Relaxed structures: I4/mcm Zr2Si(001) on R-3m PdCoO2(0001)

3 cells of Zr2Si(001) on 20 of PdCoO2(0001), with [110] along [10-10]; the film is strained by +4.2% and +0.3% in the plane and −1.2% along its normal. The learned potential PET-MAD placed the film on the substrate, for up to three pairs of terminations. DFT then relaxed up to 6 Å on each side of the interface, with the rest of the substrate held and the rest of the film rigid, and the same atoms of each slab alone.

The interface (40 Co, 80 O, 40 Pd, 30 Si and 60 Zr atoms), relaxed in r2SCAN+rVV10:
250
Lattice="0 9.7584 0 -14.0851 -4.8792 0 0 0 38.4" pbc="T T F"
Pd -14.075 -4.865 7.654
Pd -12.667 -2.426 7.654
Pd -9.85 -2.426 7.654
Pd -7.033 -2.426 7.654
Pd -14.075 0.014 7.654
Pd -11.258 0.014 7.654
Pd -8.441 0.014 7.654
Pd -5.624 0.014 7.654
Pd -2.807 0.014 7.654
Pd -12.667 2.454 7.654
Pd -9.85 2.454 7.654
Pd -7.033 2.454 7.654
Pd -4.216 2.454 7.654
Pd -1.399 2.454 7.654
Pd -11.258 4.893 7.654
Pd -8.441 4.893 7.654
Pd -5.624 4.893 7.654
Pd -2.807 4.893 7.654
Pd -4.216 7.333 7.654
Pd -1.399 7.333 7.654
O -12.679 -2.437 9.719
O -9.862 -2.437 9.719
O -7.045 -2.437 9.719
O -11.27 0.003 9.719
O -8.453 0.003 9.719
O -5.636 0.003 9.719
O -2.819 0.003 9.719
O -0.002 0.003 9.719
O -12.679 2.442 9.719
O -9.862 2.442 9.719
O -7.045 2.442 9.719
O -4.228 2.442 9.719
O -1.411 2.442 9.719
O -11.27 4.882 9.719
O -8.453 4.882 9.719
O -5.636 4.882 9.719
O -2.819 4.882 9.719
O -0.002 4.882 9.719
O -4.228 7.321 9.719
O -1.411 7.321 9.719
Co -12.68 -4.064 10.658
Co -11.271 -1.624 10.658
Co -8.454 -1.624 10.658
Co -5.637 -1.624 10.658
Co -12.68 0.815 10.658
Co -9.863 0.815 10.658
Co -7.046 0.815 10.658
Co -4.229 0.815 10.658
Co -1.411 0.815 10.658
Co -11.271 3.255 10.658
Co -8.454 3.255 10.658
Co -5.637 3.255 10.658
Co -2.82 3.255 10.658
Co -0.003 3.255 10.658
Co -9.863 5.695 10.658
Co -7.046 5.695 10.658
Co -4.229 5.695 10.658
Co -1.411 5.695 10.658
Co -2.82 8.134 10.658
Co -0.003 8.134 10.658
O -11.271 -3.251 11.613
O -12.679 -0.811 11.613
O -9.862 -0.811 11.613
O -7.045 -0.811 11.613
O -4.228 -0.811 11.613
O -11.271 1.629 11.613
O -8.454 1.629 11.613
O -5.637 1.628 11.613
O -2.82 1.629 11.613
O -0.003 1.629 11.613
O -12.679 4.068 11.613
O -9.862 4.068 11.613
O -7.045 4.068 11.613
O -4.228 4.068 11.613
O -1.411 4.068 11.613
O -8.454 6.508 11.613
O -5.637 6.508 11.613
O -2.82 6.508 11.613
O -0.003 6.508 11.613
O -1.411 8.947 11.613
Pd -11.274 -3.238 13.596
Pd -12.677 -0.795 13.6
Pd -9.865 -0.798 13.598
Pd -7.046 -0.798 13.597
Pd -4.233 -0.795 13.6
Pd -14.082 1.626 13.605
Pd -11.256 1.649 13.61
Pd -5.654 1.649 13.609
Pd -2.828 1.627 13.604
Pd -0.009 1.631 13.601
Pd -8.455 1.653 13.624
Pd -12.68 4.07 13.594
Pd -9.863 4.073 13.614
Pd -7.047 4.073 13.614
Pd -4.23 4.07 13.594
Pd -1.407 4.061 13.601
Pd -8.455 6.511 13.603
Pd -5.636 6.522 13.596
Pd -2.816 6.511 13.601
Pd -1.418 8.94 13.601
O -11.278 -3.226 15.597
O -12.674 -0.774 15.608
O -9.873 -0.781 15.597
O -7.04 -0.782 15.596
O -4.238 -0.775 15.608
O -14.077 1.621 15.618
O -2.836 1.621 15.617
O -0.013 1.636 15.607
O -11.246 1.667 15.633
O -5.667 1.668 15.631
O -12.677 4.064 15.589
O -9.861 4.069 15.639
O -7.05 4.07 15.639
O -4.235 4.065 15.588
O -1.393 4.051 15.607
O -8.456 6.517 15.609
O -5.635 6.533 15.597
O -2.813 6.515 15.607
O -1.433 8.93 15.607
O -8.456 1.684 15.666
Co -12.681 -2.412 16.54
Co -9.879 -2.413 16.548
Co -7.033 -2.413 16.548
Co -11.272 0.032 16.538
Co -8.456 0.025 16.544
Co -5.641 0.033 16.536
Co -12.677 2.453 16.544
Co -4.235 2.453 16.542
Co -11.279 4.902 16.54
Co -5.633 4.902 16.54
Co -2.813 4.872 16.523
Co -4.231 7.346 16.54
Co -0.015 9.752 16.523
Co -2.829 0.001 16.555
Co -1.415 2.428 16.572
Co -9.876 2.467 16.627
Co -7.036 2.467 16.625
Co -8.456 4.903 16.565
Co 0.001 4.88 16.556
Co -1.412 7.307 16.572
O -12.684 -4.064 17.507
O -8.457 -1.581 17.507
O -4.229 5.695 17.508
O -11.287 -1.57 17.57
O -5.625 -1.568 17.569
O -1.397 0.775 17.608
O -0.019 3.232 17.643
O -2.82 3.266 17.552
O -9.854 5.715 17.589
O -7.058 5.716 17.59
O -1.433 5.655 17.61
O -2.808 8.112 17.643
O -0.008 8.146 17.555
O -9.856 0.809 17.663
O -7.055 0.81 17.66
O -4.206 0.822 17.746
O -11.303 3.337 17.683
O -5.608 3.337 17.682
O -12.709 0.822 17.756
O -8.456 3.315 17.819
Zr -11.525 -0.295 19.311
Zr -5.373 -0.293 19.309
Zr -2.22 -0.335 19.316
Zr -8.45 1.188 19.31
Zr -12.991 2.886 19.312
Zr -3.913 2.887 19.313
Zr -10.01 4.408 19.3
Zr -6.894 4.404 19.3
Zr -0.587 4.554 19.316
Zr -13.256 -3.514 19.385
Zr -8.448 -2.165 19.441
Zr -3.637 6.239 19.383
Si -10.837 -2.841 20.632
Si -1.483 2.144 20.644
Si -6.06 6.916 20.631
Si -1.329 7.023 20.646
Si -10.761 2.039 20.7
Si -6.14 2.037 20.699
Zr -13.149 -1.842 21.903
Zr -9.926 -0.4 21.904
Zr -6.973 -0.4 21.903
Zr -13.133 1.16 21.916
Zr -3.764 1.159 21.913
Zr -8.45 2.973 21.931
Zr -11.663 4.506 21.888
Zr -5.236 4.504 21.886
Zr -2.272 4.557 21.887
Zr -8.449 5.961 21.902
Zr -3.75 7.915 21.901
Zr -0.541 9.436 21.887
Si -10.802 -2.817 23.221
Si -10.794 2.067 23.241
Si -6.105 2.066 23.241
Si -1.414 2.097 23.223
Si -6.097 6.941 23.22
Si -1.4 6.976 23.224
Zr -13.148 -3.724 24.533
Zr -8.446 -1.886 24.535
Zr -11.637 -0.37 24.536
Zr -5.261 -0.361 24.537
Zr -2.247 -0.37 24.536
Zr -8.453 1.156 24.533
Zr -13.141 2.993 24.535
Zr -3.751 2.993 24.535
Zr -9.956 4.518 24.537
Zr -6.942 4.509 24.536
Zr -0.566 4.518 24.537
Zr -3.758 6.035 24.533
Si -10.797 -2.805 25.84
Si -10.797 2.074 25.84
Si -6.102 2.074 25.84
Si -1.407 2.074 25.84
Si -6.102 6.953 25.84
Si -1.407 6.954 25.84
Zr -13.145 -1.88 27.155
Zr -9.941 -0.365 27.162
Zr -6.958 -0.365 27.163
Zr -13.143 1.147 27.157
Zr -3.753 1.147 27.157
Zr -8.45 3 27.155
Zr -11.653 4.514 27.163
Zr -5.246 4.514 27.162
Zr -2.263 4.514 27.163
Zr -8.448 6.027 27.157
Zr -3.755 7.879 27.155
Zr -0.551 9.393 27.162
Si -10.798 -2.804 28.411
Si -10.798 2.076 28.412
Si -6.103 2.075 28.411
Si -1.408 2.076 28.412
Si -6.103 6.955 28.412
Si -1.408 6.954 28.411
Zr -13.146 -3.636 29.746
Zr -8.45 -1.975 29.75
Zr -8.451 1.243 29.746
Zr -13.145 2.904 29.75
Zr -3.754 2.904 29.75
Zr -3.756 6.123 29.746
Zr -11.557 -0.366 29.758
Zr -5.343 -0.365 29.759
Zr -2.167 -0.366 29.758
Zr -10.039 4.514 29.759
Zr -6.862 4.513 29.758
Zr -0.648 4.514 29.759
Si -10.801 -2.803 30.831
Si -10.795 2.073 30.832
Si -6.106 2.077 30.831
Si -1.405 2.073 30.832
Si -6.1 6.952 30.832
Si -1.411 6.956 30.831

The strained slab of I4/mcm Zr2Si(001) alone (30 Si and 60 Zr atoms), relaxed in r2SCAN+rVV10:
90
Lattice="0 9.7584 0 -14.0851 -4.8792 0 0 0 25.6" pbc="T T F"
Zr -13.144 -3.686 7.079
Zr -8.449 -1.823 7.079
Zr -11.65 -0.315 7.101
Zr -5.249 -0.314 7.1
Zr -2.26 -0.315 7.1
Zr -8.449 1.194 7.079
Zr -13.144 3.057 7.079
Zr -3.754 3.057 7.079
Zr -9.943 4.565 7.1
Zr -6.955 4.564 7.1
Zr -0.554 4.565 7.1
Zr -3.754 6.073 7.079
Si -10.797 -2.754 8.225
Si -10.797 2.125 8.228
Si -6.101 2.125 8.225
Si -1.407 2.125 8.228
Si -6.102 7.005 8.228
Si -1.407 7.004 8.225
Zr -13.143 -1.846 9.552
Zr -9.964 -0.315 9.552
Zr -6.934 -0.315 9.553
Zr -13.145 1.217 9.553
Zr -3.755 1.217 9.553
Zr -8.448 3.033 9.552
Zr -11.629 4.565 9.553
Zr -5.27 4.564 9.553
Zr -2.239 4.565 9.553
Zr -8.45 6.096 9.553
Zr -3.753 7.912 9.552
Zr -0.575 9.444 9.552
Si -10.796 -2.754 10.903
Si -10.797 2.125 10.901
Si -6.101 2.125 10.903
Si -1.407 2.125 10.901
Si -6.102 7.004 10.901
Si -1.406 7.004 10.903
Zr -13.148 -3.673 12.204
Zr -8.446 -1.835 12.206
Zr -11.637 -0.319 12.207
Zr -5.261 -0.31 12.207
Zr -2.247 -0.319 12.207
Zr -8.453 1.207 12.204
Zr -13.141 3.044 12.206
Zr -3.751 3.044 12.206
Zr -9.956 4.569 12.207
Zr -6.942 4.56 12.207
Zr -0.566 4.569 12.207
Zr -3.758 6.086 12.204
Si -10.797 -2.754 13.51
Si -10.797 2.124 13.51
Si -6.102 2.125 13.51
Si -1.407 2.124 13.51
Si -6.102 7.004 13.51
Si -1.407 7.004 13.51
Zr -13.145 -1.829 14.825
Zr -9.941 -0.315 14.833
Zr -6.958 -0.314 14.833
Zr -13.143 1.198 14.828
Zr -3.753 1.198 14.828
Zr -8.45 3.05 14.825
Zr -11.653 4.565 14.833
Zr -5.246 4.565 14.833
Zr -2.263 4.565 14.833
Zr -8.448 6.077 14.828
Zr -3.755 7.93 14.825
Zr -0.551 9.444 14.833
Si -10.798 -2.754 16.082
Si -10.798 2.127 16.082
Si -6.103 2.126 16.082
Si -1.408 2.126 16.082
Si -6.103 7.006 16.082
Si -1.408 7.005 16.082
Zr -13.146 -3.585 17.416
Zr -8.45 -1.925 17.42
Zr -11.557 -0.315 17.428
Zr -5.343 -0.314 17.43
Zr -2.167 -0.315 17.428
Zr -8.451 1.294 17.416
Zr -13.145 2.955 17.42
Zr -3.754 2.955 17.42
Zr -10.039 4.565 17.43
Zr -6.862 4.564 17.428
Zr -0.648 4.565 17.43
Zr -3.756 6.173 17.416
Si -10.801 -2.752 18.501
Si -10.795 2.124 18.503
Si -6.106 2.127 18.501
Si -1.405 2.124 18.503
Si -6.1 7.003 18.503
Si -1.411 7.007 18.501

The interface (40 Co, 80 O, 40 Pd, 30 Si and 60 Zr atoms), relaxed in r2SCAN+rVV10:
250
Lattice="0 9.7584 0 -14.0851 -4.8792 0 0 0 38.4" pbc="T T F"
O -12.676 -4.059 7.475
O -11.267 -1.619 7.475
O -8.45 -1.619 7.475
O -5.633 -1.619 7.475
O -12.676 0.821 7.475
O -9.859 0.821 7.475
O -7.042 0.821 7.475
O -4.225 0.821 7.475
O -1.407 0.821 7.475
O -11.267 3.26 7.475
O -8.45 3.26 7.475
O -5.633 3.26 7.475
O -2.816 3.26 7.475
O 0.001 3.26 7.475
O -9.859 5.7 7.475
O -7.042 5.7 7.475
O -4.225 5.7 7.475
O -1.407 5.7 7.475
O -2.816 8.139 7.475
O 0.001 8.14 7.475
Co -11.268 -3.245 8.341
Co -12.677 -0.806 8.341
Co -9.86 -0.806 8.341
Co -7.043 -0.806 8.341
Co -4.226 -0.806 8.341
Co -11.268 1.634 8.341
Co -8.451 1.634 8.341
Co -5.634 1.634 8.341
Co -2.817 1.634 8.341
Co 0 1.634 8.341
Co -12.677 4.073 8.341
Co -9.86 4.073 8.341
Co -7.043 4.073 8.341
Co -4.226 4.073 8.341
Co -1.409 4.073 8.341
Co -8.451 6.513 8.341
Co -5.634 6.513 8.341
Co -2.817 6.513 8.341
Co 0 6.513 8.341
Co -1.409 8.953 8.341
O -14.084 -4.872 9.328
O -12.675 -2.432 9.328
O -9.858 -2.432 9.328
O -7.041 -2.432 9.328
O -14.084 0.007 9.328
O -11.267 0.007 9.328
O -8.45 0.007 9.328
O -5.633 0.007 9.328
O -2.816 0.007 9.328
O -12.675 2.447 9.328
O -9.858 2.447 9.328
O -7.041 2.447 9.328
O -4.224 2.447 9.328
O -1.407 2.447 9.328
O -11.267 4.886 9.328
O -8.45 4.886 9.328
O -5.633 4.886 9.328
O -2.816 4.886 9.328
O -4.224 7.326 9.328
O -1.407 7.326 9.328
Pd -14.082 -4.877 11.292
Pd -12.674 -2.437 11.292
Pd -9.857 -2.437 11.292
Pd -7.04 -2.437 11.292
Pd -14.082 0.003 11.292
Pd -11.265 0.003 11.292
Pd -8.448 0.003 11.292
Pd -5.631 0.003 11.292
Pd -2.814 0.003 11.292
Pd -12.674 2.442 11.292
Pd -9.857 2.442 11.292
Pd -7.04 2.442 11.292
Pd -4.223 2.442 11.292
Pd -1.406 2.442 11.292
Pd -11.265 4.882 11.292
Pd -8.448 4.882 11.292
Pd -5.631 4.882 11.292
Pd -2.814 4.882 11.292
Pd -4.223 7.322 11.292
Pd -1.406 7.322 11.292
O -14.082 -4.877 13.283
O -12.677 -2.439 13.288
O -9.86 -2.44 13.282
O -7.037 -2.434 13.278
O -14.08 -0.007 13.285
O -11.268 -0.006 13.286
O -8.447 0.002 13.284
O -5.628 0.004 13.288
O -2.812 0.006 13.289
O -12.675 2.436 13.284
O -9.855 2.434 13.286
O -7.046 2.431 13.283
O -4.218 2.433 13.277
O -1.394 2.439 13.286
O -11.265 4.872 13.281
O -8.45 4.866 13.277
O -5.63 4.88 13.271
O -2.809 4.885 13.273
O -4.22 7.334 13.283
O -1.406 7.326 13.282
Co -12.672 -4.067 14.243
Co -8.448 -1.623 14.239
Co -5.631 -1.621 14.249
Co -12.674 0.808 14.247
Co -9.857 0.808 14.248
Co -1.4 0.816 14.25
Co -11.262 3.245 14.244
Co -8.449 3.245 14.25
Co -5.635 3.248 14.226
Co -2.806 3.255 14.229
Co -9.857 5.684 14.235
Co -7.039 5.689 14.227
Co -4.22 5.701 14.223
Co -1.405 5.696 14.238
Co 0.001 8.138 14.243
Co -14.079 -1.627 14.258
Co -11.269 -1.632 14.251
Co -7.041 0.812 14.251
Co -4.22 0.815 14.255
Co -2.811 8.141 14.252
O -4.221 4.075 15.145
O -14.069 -3.259 15.223
O -11.262 -3.267 15.199
O -12.677 -0.814 15.221
O -9.858 -0.815 15.196
O -7.037 -0.809 15.207
O -4.222 -0.81 15.222
O -11.265 1.612 15.203
O -8.454 1.617 15.223
O -5.636 1.626 15.2
O -2.804 1.632 15.199
O -12.671 4.069 15.187
O -9.854 4.061 15.203
O -7.033 4.064 15.192
O -1.408 4.076 15.206
O -8.445 6.496 15.172
O -5.638 6.507 15.181
O -2.813 6.509 15.19
O -0.002 6.503 15.19
O -1.405 8.959 15.213
Pd -4.267 3.754 17.218
Pd -10.147 -0.95 17.341
Pd -12.358 3.856 17.302
Pd -5.591 6.336 17.344
Pd -2.995 6.419 17.348
Pd -8.309 6.796 17.271
Pd -0.234 6.753 17.308
Pd -11.05 -3.475 17.367
Pd -13.838 -3.36 17.401
Pd -12.9 -0.836 17.402
Pd -6.93 -0.753 17.388
Pd -4.16 -0.816 17.415
Pd -11.42 1.413 17.371
Pd -8.576 1.522 17.408
Pd -5.746 1.596 17.38
Pd -2.561 1.719 17.359
Pd -9.631 4.045 17.373
Pd -7 4.165 17.379
Pd -1.518 4.244 17.4
Pd -1.371 9.096 17.4
Zr -4.063 1.18 19.343
Zr -11.816 -2.17 19.414
Zr -8.715 -0.565 19.358
Zr -13.383 0.985 19.395
Zr -10.446 2.683 19.407
Zr -7.188 2.671 19.425
Zr -0.955 2.754 19.416
Zr -13.522 4.433 19.383
Zr -4.014 4.691 19.406
Zr -8.826 5.755 19.399
Zr -5.654 7.731 19.422
Zr -2.365 7.716 19.427
Si -11.039 0.276 20.848
Si -11.175 5.166 20.843
Si -6.425 5.181 20.822
Si -1.642 5.188 20.841
Si -6.398 0.315 20.85
Si -1.754 0.337 20.859
Zr -13.467 -3.641 22.116
Zr -10.229 -2.162 22.113
Zr -7.27 -2.145 22.095
Zr -13.424 -0.638 22.117
Zr -4.06 -0.611 22.097
Zr -8.744 1.223 22.101
Zr -11.971 2.721 22.119
Zr -5.54 2.766 22.094
Zr -2.58 2.773 22.109
Zr -8.768 4.231 22.105
Zr -4.05 6.139 22.096
Zr -0.835 7.638 22.117
Si -11.084 0.295 23.383
Si -6.401 0.308 23.379
Si -1.724 0.316 23.386
Si -11.114 5.176 23.379
Si -6.407 5.186 23.37
Si -1.699 5.19 23.379
Zr -11.94 -2.139 24.692
Zr -8.756 -0.613 24.689
Zr -13.444 1.224 24.691
Zr -4.054 1.224 24.691
Zr -10.258 2.75 24.693
Zr -7.245 2.741 24.692
Zr -0.868 2.75 24.693
Zr -13.451 4.266 24.689
Zr -4.061 4.266 24.689
Zr -8.749 6.104 24.691
Zr -5.563 7.629 24.693
Zr -2.55 7.62 24.692
Si -11.1 0.305 25.995
Si -6.404 0.306 25.996
Si -1.71 0.305 25.995
Si -11.1 5.185 25.996
Si -6.405 5.184 25.995
Si -1.71 5.185 25.996
Zr -13.448 -3.648 27.311
Zr -10.244 -2.134 27.318
Zr -7.261 -2.134 27.319
Zr -13.446 -0.621 27.313
Zr -4.056 -0.621 27.313
Zr -8.753 1.231 27.311
Zr -11.956 2.746 27.319
Zr -5.549 2.745 27.318
Zr -2.566 2.746 27.319
Zr -8.751 4.258 27.313
Zr -4.058 6.11 27.311
Zr -0.854 7.624 27.318
Si -11.101 0.307 28.567
Si -6.406 0.306 28.567
Si -1.71 0.307 28.567
Si -11.101 5.185 28.567
Si -6.405 5.186 28.567
Si -1.711 5.185 28.567
Zr -11.86 -2.135 29.914
Zr -8.754 -0.525 29.901
Zr -13.447 1.135 29.905
Zr -4.057 1.135 29.905
Zr -10.341 2.746 29.915
Zr -7.165 2.745 29.914
Zr -0.951 2.746 29.915
Zr -13.448 4.354 29.901
Zr -4.058 4.354 29.901
Zr -8.752 6.015 29.905
Zr -5.646 7.625 29.915
Zr -2.47 7.624 29.914
Si -11.098 0.304 30.988
Si -6.409 0.308 30.987
Si -1.708 0.304 30.988
Si -11.104 5.187 30.987
Si -6.403 5.184 30.988
Si -1.714 5.187 30.987

The interface (40 Co, 80 O, 40 Pd, 30 Si and 60 Zr atoms), relaxed in r2SCAN+rVV10:
250
Lattice="0 9.7584 0 -14.0851 -4.8792 0 0 0 38.4" pbc="T T F"
O -12.676 -4.059 7.349
O -11.267 -1.619 7.349
O -8.45 -1.619 7.349
O -5.633 -1.619 7.349
O -12.676 0.821 7.349
O -9.859 0.821 7.349
O -7.042 0.821 7.349
O -4.225 0.821 7.349
O -1.407 0.821 7.349
O -11.267 3.26 7.349
O -8.45 3.26 7.349
O -5.633 3.26 7.349
O -2.816 3.26 7.349
O 0.001 3.26 7.349
O -9.859 5.7 7.349
O -7.042 5.7 7.349
O -4.225 5.7 7.349
O -1.407 5.7 7.349
O -2.816 8.139 7.349
O 0.001 8.14 7.349
Co -11.268 -3.245 8.216
Co -12.677 -0.806 8.216
Co -9.86 -0.806 8.216
Co -7.043 -0.806 8.216
Co -4.226 -0.806 8.216
Co -11.268 1.634 8.216
Co -8.451 1.634 8.216
Co -5.634 1.634 8.216
Co -2.817 1.634 8.216
Co 0 1.634 8.216
Co -12.677 4.073 8.216
Co -9.86 4.073 8.216
Co -7.043 4.073 8.216
Co -4.226 4.073 8.216
Co -1.409 4.073 8.216
Co -8.451 6.513 8.216
Co -5.634 6.513 8.216
Co -2.817 6.513 8.216
Co 0 6.513 8.216
Co -1.409 8.953 8.216
O -14.084 -4.872 9.202
O -12.675 -2.432 9.202
O -9.858 -2.432 9.202
O -7.041 -2.432 9.202
O -14.084 0.007 9.202
O -11.267 0.007 9.202
O -8.45 0.007 9.202
O -5.633 0.007 9.202
O -2.816 0.007 9.202
O -12.675 2.447 9.202
O -9.858 2.447 9.202
O -7.041 2.447 9.202
O -4.224 2.447 9.202
O -1.407 2.447 9.202
O -11.267 4.886 9.202
O -8.45 4.886 9.202
O -5.633 4.886 9.202
O -2.816 4.886 9.202
O -4.224 7.326 9.202
O -1.407 7.326 9.202
Pd -14.082 -4.877 11.166
Pd -12.674 -2.437 11.166
Pd -9.857 -2.437 11.166
Pd -7.04 -2.437 11.166
Pd -14.082 0.003 11.166
Pd -11.265 0.003 11.166
Pd -8.448 0.003 11.166
Pd -5.631 0.003 11.166
Pd -2.814 0.003 11.166
Pd -12.674 2.442 11.166
Pd -9.857 2.442 11.166
Pd -7.04 2.442 11.166
Pd -4.223 2.442 11.166
Pd -1.406 2.442 11.166
Pd -11.265 4.882 11.166
Pd -8.448 4.882 11.166
Pd -5.631 4.882 11.166
Pd -2.814 4.882 11.166
Pd -4.223 7.322 11.166
Pd -1.406 7.322 11.166
O -14.073 -4.862 13.146
O -12.669 2.439 13.136
O -11.259 4.9 13.149
O -8.452 4.875 13.146
O -5.63 4.875 13.144
O -1.419 7.318 13.149
O -12.668 -2.415 13.168
O -9.856 -2.424 13.17
O -7.044 -2.423 13.158
O -11.252 -0.009 13.159
O -8.44 0 13.173
O -5.641 0.003 13.169
O -2.815 -0.001 13.155
O -9.841 2.436 13.15
O -7.043 2.423 13.162
O -4.223 2.432 13.154
O -1.395 2.449 13.157
O -2.818 4.878 13.152
O -0.003 4.871 13.153
O -4.227 7.336 13.158
Co -12.667 -4.042 14.11
Co -14.081 -1.619 14.141
Co -11.264 -1.618 14.149
Co -8.445 -1.612 14.14
Co -5.635 -1.621 14.135
Co -12.671 0.802 14.094
Co -9.843 0.816 14.12
Co -4.229 0.802 14.121
Co -1.392 0.819 14.105
Co -5.641 3.247 14.107
Co -11.252 3.261 14.084
Co -8.445 3.252 14.121
Co -2.805 3.257 14.108
Co -9.858 5.695 14.118
Co -7.034 5.693 14.092
Co -4.225 5.707 14.1
Co -1.417 5.687 14.108
Co -2.816 8.136 14.127
Co 0 8.142 14.082
Co -7.043 0.811 14.151
O -11.26 1.629 15.032
O -2.797 1.613 15.031
O -12.662 4.081 15.001
O -4.229 4.084 15.021
O -8.435 6.488 15.037
O -0.006 6.5 15.008
O -14.077 -3.24 15.093
O -11.255 -3.244 15.125
O -12.679 -0.8 15.101
O -9.86 -0.788 15.111
O -7.032 -0.815 15.131
O -4.226 -0.814 15.094
O -8.45 1.637 15.111
O -5.639 1.621 15.104
O -9.852 4.069 15.068
O -7.04 4.068 15.062
O -1.415 4.066 15.109
O -5.639 6.509 15.066
O -2.822 6.506 15.084
O -1.393 8.951 15.069
Pd -2.819 1.543 17.089
Pd -11.658 1.852 17.084
Pd -4.286 4.093 17.072
Pd -12.534 4.41 17.065
Pd -8.292 6.302 17.077
Pd -0.239 6.411 17.069
Pd -4.041 -0.887 17.328
Pd -10.003 -0.386 17.272
Pd -5.716 1.591 17.283
Pd -9.909 3.983 17.315
Pd -7.037 4.086 17.276
Pd -5.443 6.459 17.29
Pd -2.794 6.55 17.34
Pd -1.153 9.125 17.255
Pd -13.976 -3.093 17.383
Pd -11.055 -3.059 17.438
Pd -6.996 -0.93 17.363
Pd -12.752 -0.688 17.365
Pd -8.489 1.783 17.394
Pd -1.546 3.995 17.411
Si -8.935 -1.951 18.506
Si -13.317 2.872 18.503
Si -4.054 2.559 18.644
Zr -4.928 0.08 19.528
Zr -1.555 1.83 19.49
Zr -10.858 1.914 19.494
Zr -0.186 5.068 19.512
Zr -9.509 5.158 19.513
Zr -3.407 5.192 19.491
Zr -6.503 6.745 19.517
Zr -1.937 8.227 19.457
Zr -12.688 -4.392 19.581
Zr -11.334 -1.284 19.588
Zr -8.011 0.396 19.582
Zr -6.513 3.4 19.601
Si -8.86 -2.101 20.941
Si -13.466 2.743 20.877
Si -13.518 -2.122 21.008
Si -4.044 2.666 20.976
Si -8.772 2.757 21.013
Si -4.175 7.544 20.961
Zr -11.149 -3.073 22.229
Zr -6.482 -1.242 22.211
Zr -3.24 0.237 22.188
Zr -12.64 0.317 22.2
Zr -9.667 0.303 22.222
Zr -0.262 0.271 22.204
Zr -6.432 1.77 22.226
Zr -1.766 3.645 22.229
Zr -11.145 3.678 22.192
Zr -4.964 5.121 22.202
Zr -7.948 5.188 22.191
Zr -1.757 6.65 22.172
Si -8.812 -2.151 23.527
Si -13.502 -2.148 23.507
Si -13.496 2.724 23.513
Si -8.8 2.739 23.51
Si -4.095 2.701 23.536
Si -4.113 7.579 23.489
Zr -11.147 -1.241 24.802
Zr -7.961 0.285 24.804
Zr -4.948 0.275 24.803
Zr -11.154 1.801 24.8
Zr -1.764 1.801 24.8
Zr -6.452 3.639 24.802
Zr -12.656 5.164 24.804
Zr -9.643 5.155 24.803
Zr -3.266 5.164 24.804
Zr -0.253 5.155 24.803
Zr -6.459 6.68 24.8
Zr -1.757 8.518 24.802
Si -13.497 -2.16 26.133
Si -8.802 -2.159 26.079
Si -13.497 2.72 26.079
Si -8.802 2.719 26.133
Si -4.107 2.72 26.079
Si -4.107 7.598 26.133
Zr -11.155 -3.075 27.435
Zr -6.449 -1.245 27.434
Zr -12.65 0.276 27.441
Zr -9.65 0.286 27.443
Zr -3.26 0.276 27.441
Zr -0.261 0.286 27.443
Zr -6.46 1.805 27.435
Zr -11.144 3.635 27.434
Zr -1.754 3.635 27.434
Zr -7.955 5.155 27.441
Zr -4.955 5.166 27.443
Zr -1.765 6.684 27.435
Si -8.804 -2.157 28.667
Si -13.499 2.722 28.667
Si -4.109 2.723 28.667
Si -13.497 -2.16 28.768
Si -8.802 2.72 28.768
Si -4.106 7.599 28.768
Zr -7.997 0.226 29.944
Zr -4.917 0.332 29.942
Zr -11.186 1.849 29.945
Zr -1.796 1.849 29.945
Zr -12.692 5.105 29.944
Zr -3.302 5.105 29.944
Zr -9.612 5.211 29.942
Zr -0.222 5.211 29.942
Zr -6.491 6.728 29.945
Zr -11.117 -1.29 29.95
Zr -6.422 3.589 29.95
Zr -1.727 8.469 29.95
Si -8.804 -2.161 31.11
Si -13.499 2.719 31.11
Si -4.109 2.719 31.11
